Relaxed structures from a DFT study of CN adsorbed on bare Cu(111)

They can include metastable forms and reference structures, such as a clean host or a free molecule. Learned potentials proposed many of the starting structures, and made any amorphous part.

A slab (CCu64N), relaxed in r2SCAN+rVV10 with the first 32 atoms held:
66
Lattice="10.07 0 0 -5.035 8.7209 0 0 0 23" pbc="T T F"
Cu 0 1.454 5
Cu 2.518 1.454 5
Cu 5.035 1.454 5
Cu 7.553 1.454 5
Cu -1.259 3.634 5
Cu 1.259 3.634 5
Cu 3.776 3.634 5
Cu 6.294 3.634 5
Cu -2.518 5.814 5
Cu 0 5.814 5
Cu 2.518 5.814 5
Cu 5.035 5.814 5
Cu -3.776 7.994 5
Cu -1.259 7.994 5
Cu 1.259 7.994 5
Cu 3.776 7.994 5
Cu 1.259 0.727 7.056
Cu 3.776 0.727 7.056
Cu 6.294 0.727 7.056
Cu 8.811 0.727 7.056
Cu 0 2.907 7.056
Cu 2.518 2.907 7.056
Cu 5.035 2.907 7.056
Cu 7.553 2.907 7.056
Cu -1.259 5.087 7.056
Cu 1.259 5.087 7.056
Cu 3.776 5.087 7.056
Cu 6.294 5.087 7.056
Cu -2.518 7.267 7.056
Cu 0 7.267 7.056
Cu 2.518 7.267 7.056
Cu 5.035 7.267 7.056
Cu 2.498 0.011 9.118
Cu 5.002 0.016 9.1
Cu 7.498 0.011 9.122
Cu 10.034 0.025 9.09
Cu 1.22 2.2 9.09
Cu 3.741 2.198 9.094
Cu 6.263 2.199 9.097
Cu 8.779 2.199 9.086
Cu -0.037 4.404 9.123
Cu 2.481 4.378 9.096
Cu 5.001 4.38 9.101
Cu 7.521 4.379 9.097
Cu -1.289 6.561 9.1
Cu 1.225 6.56 9.091
Cu 3.743 6.564 9.096
Cu 6.261 6.563 9.095
Cu -0.047 1.481 11.127
Cu 2.466 1.489 11.122
Cu 4.993 1.505 11.109
Cu 7.514 1.486 11.122
Cu -1.306 3.652 11.122
Cu 1.218 3.654 11.122
Cu 3.734 3.657 11.131
Cu 6.251 3.659 11.133
Cu -2.583 5.825 11.109
Cu 2.503 5.823 11.112
Cu 4.994 5.839 11.131
Cu -3.833 8.021 11.122
Cu 3.74 8.02 11.122
Cu -0.041 5.826 11.185
Cu -1.329 8.035 11.179
Cu 1.23 8.024 11.183
C -0.008 7.268 12.612
N -0.188 7.398 13.768

A slab (CCu64N), relaxed in r2SCAN+rVV10 with the first 32 atoms held:
66
Lattice="10.07 0 0 -5.035 8.7209 0 0 0 23" pbc="T T F"
Cu 0 1.454 5
Cu 2.518 1.454 5
Cu 5.035 1.454 5
Cu 7.553 1.454 5
Cu -1.259 3.634 5
Cu 1.259 3.634 5
Cu 3.776 3.634 5
Cu 6.294 3.634 5
Cu -2.518 5.814 5
Cu 0 5.814 5
Cu 2.518 5.814 5
Cu 5.035 5.814 5
Cu -3.776 7.994 5
Cu -1.259 7.994 5
Cu 1.259 7.994 5
Cu 3.776 7.994 5
Cu 1.259 0.727 7.056
Cu 3.776 0.727 7.056
Cu 6.294 0.727 7.056
Cu 8.811 0.727 7.056
Cu 0 2.907 7.056
Cu 2.518 2.907 7.056
Cu 5.035 2.907 7.056
Cu 7.553 2.907 7.056
Cu -1.259 5.087 7.056
Cu 1.259 5.087 7.056
Cu 3.776 5.087 7.056
Cu 6.294 5.087 7.056
Cu -2.518 7.267 7.056
Cu 0 7.267 7.056
Cu 2.518 7.267 7.056
Cu 5.035 7.267 7.056
Cu 2.499 0.011 9.114
Cu 4.986 0.015 9.116
Cu 7.515 0.02 9.09
Cu 10.037 0.021 9.091
Cu 1.223 2.197 9.087
Cu 3.743 2.2 9.097
Cu 6.263 2.199 9.086
Cu 8.776 2.203 9.095
Cu -0.038 4.389 9.11
Cu 2.486 4.38 9.097
Cu 5.002 4.38 9.095
Cu 7.522 4.388 9.111
Cu -1.291 6.561 9.108
Cu 1.212 6.559 9.11
Cu 3.744 6.565 9.086
Cu 6.274 6.558 9.108
Cu -0.043 1.48 11.124
Cu 2.47 1.498 11.118
Cu 4.996 1.502 11.118
Cu 7.507 1.48 11.126
Cu -1.305 3.627 11.125
Cu 1.231 3.646 11.117
Cu 6.239 3.65 11.117
Cu 3.736 3.662 11.131
Cu 2.495 5.837 11.118
Cu 4.976 5.839 11.119
Cu -3.85 8.037 11.115
Cu 1.242 8.04 11.113
Cu 3.73 8.022 11.123
Cu -2.605 5.82 11.157
Cu 0.005 5.813 11.159
Cu -1.302 8.068 11.209
C -1.294 6.795 12.624
N -1.229 5.769 13.217

A slab (CCu64N), relaxed in rev-vdW-DF2 with the first 32 atoms held:
66
Lattice="10.204 0 0 -5.102 8.8369 0 0 0 23.3059" pbc="T T F"
Cu 0 1.473 5.066
Cu 2.551 1.473 5.066
Cu 5.102 1.473 5.066
Cu 7.653 1.473 5.066
Cu -1.276 3.682 5.066
Cu 1.276 3.682 5.066
Cu 3.826 3.682 5.066
Cu 6.378 3.682 5.066
Cu -2.551 5.891 5.066
Cu 0 5.891 5.066
Cu 2.551 5.891 5.066
Cu 5.102 5.891 5.066
Cu -3.826 8.1 5.066
Cu -1.276 8.1 5.066
Cu 1.276 8.1 5.066
Cu 3.826 8.1 5.066
Cu 1.276 0.737 7.15
Cu 3.826 0.737 7.15
Cu 6.378 0.737 7.15
Cu 8.928 0.737 7.15
Cu 0 2.946 7.15
Cu 2.551 2.946 7.15
Cu 5.102 2.946 7.15
Cu 7.653 2.946 7.15
Cu -1.276 5.155 7.15
Cu 1.276 5.155 7.15
Cu 3.826 5.155 7.15
Cu 6.378 5.155 7.15
Cu -2.551 7.364 7.15
Cu 0 7.364 7.15
Cu 2.552 7.364 7.15
Cu 5.102 7.364 7.15
Cu 2.538 0.008 9.238
Cu 5.073 0.014 9.217
Cu 7.6 0.008 9.242
Cu 10.172 0.022 9.208
Cu 1.24 2.226 9.208
Cu 3.794 2.225 9.212
Cu 6.351 2.227 9.215
Cu 8.901 2.225 9.205
Cu 2.518 4.433 9.214
Cu 5.072 4.436 9.22
Cu 7.624 4.433 9.215
Cu -0.033 4.46 9.242
Cu -1.302 6.646 9.218
Cu 1.245 6.646 9.212
Cu 3.797 6.649 9.214
Cu 6.348 6.648 9.212
Cu -0.04 1.496 11.275
Cu 2.507 1.504 11.271
Cu 5.066 1.524 11.253
Cu 7.62 1.502 11.27
Cu -1.317 3.696 11.27
Cu 1.241 3.698 11.27
Cu 3.79 3.703 11.279
Cu 6.34 3.704 11.283
Cu -2.613 5.897 11.253
Cu -0.038 5.896 11.332
Cu 2.542 5.897 11.256
Cu 5.066 5.913 11.279
Cu -3.875 8.124 11.271
Cu -1.336 8.136 11.332
Cu 1.253 8.131 11.332
Cu 3.795 8.123 11.27
C -0.011 7.373 12.758
N -0.107 7.426 13.937

A slab (CCu64N), relaxed in vdW-DF2 with the first 32 atoms held:
66
Lattice="10.6168 0 0 -5.3084 9.1944 0 0 0 24.2489" pbc="T T F"
Cu 0 1.533 5.271
Cu 2.655 1.533 5.271
Cu 5.308 1.533 5.271
Cu 7.963 1.533 5.271
Cu -1.327 3.831 5.271
Cu 1.327 3.831 5.271
Cu 3.981 3.831 5.271
Cu 6.636 3.831 5.271
Cu -2.655 6.13 5.271
Cu 0 6.13 5.271
Cu 2.655 6.13 5.271
Cu 5.308 6.13 5.271
Cu -3.981 8.428 5.271
Cu -1.327 8.428 5.271
Cu 1.327 8.428 5.271
Cu 3.981 8.428 5.271
Cu 1.327 0.766 7.439
Cu 3.981 0.766 7.439
Cu 6.636 0.766 7.439
Cu 9.289 0.766 7.439
Cu 0 3.065 7.439
Cu 2.655 3.065 7.439
Cu 5.308 3.065 7.439
Cu 7.963 3.065 7.439
Cu -1.327 5.363 7.439
Cu 1.327 5.363 7.439
Cu 3.981 5.363 7.439
Cu 6.636 5.363 7.439
Cu -2.655 7.662 7.439
Cu 0 7.662 7.439
Cu 2.655 7.662 7.439
Cu 5.308 7.662 7.439
Cu 5.289 0.005 9.598
Cu 10.594 0.019 9.574
Cu 1.299 2.309 9.574
Cu 3.956 2.31 9.58
Cu 6.621 2.312 9.583
Cu 9.272 2.309 9.572
Cu -0.024 4.645 9.624
Cu 2.63 4.602 9.579
Cu 5.288 4.609 9.589
Cu 7.944 4.603 9.583
Cu -1.341 6.91 9.598
Cu 1.304 6.909 9.591
Cu 3.965 6.914 9.579
Cu 6.613 6.912 9.58
Cu -2.652 9.193 9.612
Cu 2.601 9.191 9.623
Cu -0.025 1.547 11.736
Cu 2.621 1.559 11.733
Cu 5.287 1.59 11.702
Cu 7.948 1.555 11.731
Cu -1.354 3.833 11.731
Cu 1.31 3.835 11.732
Cu 3.961 3.841 11.745
Cu 6.614 3.843 11.747
Cu -2.715 6.12 11.702
Cu 2.683 6.113 11.7
Cu 5.29 6.142 11.745
Cu -4.021 8.444 11.733
Cu 3.97 8.441 11.732
Cu -0.022 6.1 11.813
Cu -1.402 8.472 11.8
Cu 1.343 8.462 11.812
C 0.034 7.64 13.27
N -0.086 7.717 14.44

A slab (CCu64N), relaxed in RPBE with the first 32 atoms held:
66
Lattice="10.3882 0 0 -5.1941 8.9965 0 0 0 23.7268" pbc="T T F"
Cu 0 1.5 5.158
Cu 2.598 1.5 5.158
Cu 5.194 1.5 5.158
Cu 7.792 1.5 5.158
Cu -1.299 3.749 5.158
Cu 1.299 3.749 5.158
Cu 3.895 3.749 5.158
Cu 6.493 3.749 5.158
Cu -2.598 5.998 5.158
Cu 0 5.998 5.158
Cu 2.598 5.998 5.158
Cu 5.194 5.998 5.158
Cu -3.895 8.247 5.158
Cu -1.299 8.247 5.158
Cu 1.299 8.247 5.158
Cu 3.895 8.247 5.158
Cu 1.299 0.75 7.279
Cu 3.895 0.75 7.279
Cu 6.493 0.75 7.279
Cu 9.089 0.75 7.279
Cu 0 2.999 7.279
Cu 2.598 2.999 7.279
Cu 5.194 2.999 7.279
Cu 7.792 2.999 7.279
Cu -1.299 5.248 7.279
Cu 1.299 5.248 7.279
Cu 3.895 5.248 7.279
Cu 6.493 5.248 7.279
Cu -2.598 7.497 7.279
Cu 0 7.497 7.279
Cu 2.598 7.497 7.279
Cu 5.194 7.497 7.279
Cu 2.588 0.005 9.406
Cu 5.165 0.013 9.384
Cu 7.734 0.005 9.411
Cu 10.357 0.022 9.372
Cu 1.263 2.265 9.372
Cu 3.863 2.265 9.375
Cu 6.466 2.267 9.377
Cu 9.062 2.265 9.368
Cu -0.033 4.545 9.411
Cu 2.564 4.513 9.376
Cu 5.164 4.516 9.383
Cu 7.763 4.512 9.377
Cu -1.324 6.766 9.384
Cu 1.267 6.765 9.377
Cu 3.866 6.769 9.376
Cu 6.462 6.768 9.375
Cu 5.159 1.553 11.446
Cu -2.661 6.001 11.445
Cu 2.592 6 11.448
Cu -0.039 1.522 11.47
Cu 2.555 1.528 11.466
Cu 7.759 1.528 11.464
Cu -1.339 3.762 11.464
Cu 1.264 3.763 11.465
Cu 3.859 3.768 11.474
Cu 6.456 3.77 11.477
Cu -0.037 6.009 11.543
Cu 5.159 6.019 11.474
Cu -3.941 8.269 11.466
Cu -1.349 8.276 11.543
Cu 1.269 8.273 11.543
Cu 3.865 8.269 11.464
C 0.006 7.498 13.001
N -0.073 7.532 14.187

The free adsorbate (CN, net moment 1 μB), relaxed in rev-vdW-DF2:
2
CN
C 0.573 0.118 -0.028
N -0.573 -0.118 0.028

The free adsorbate (CN, net moment 1 μB), relaxed in vdW-DF2:
2
CN
C 0.573 0.118 -0.028
N -0.573 -0.118 0.028

The free adsorbate (CN, net moment 1 μB), relaxed in RPBE:
2
CN
C 0.576 0.118 -0.029
N -0.576 -0.118 0.029
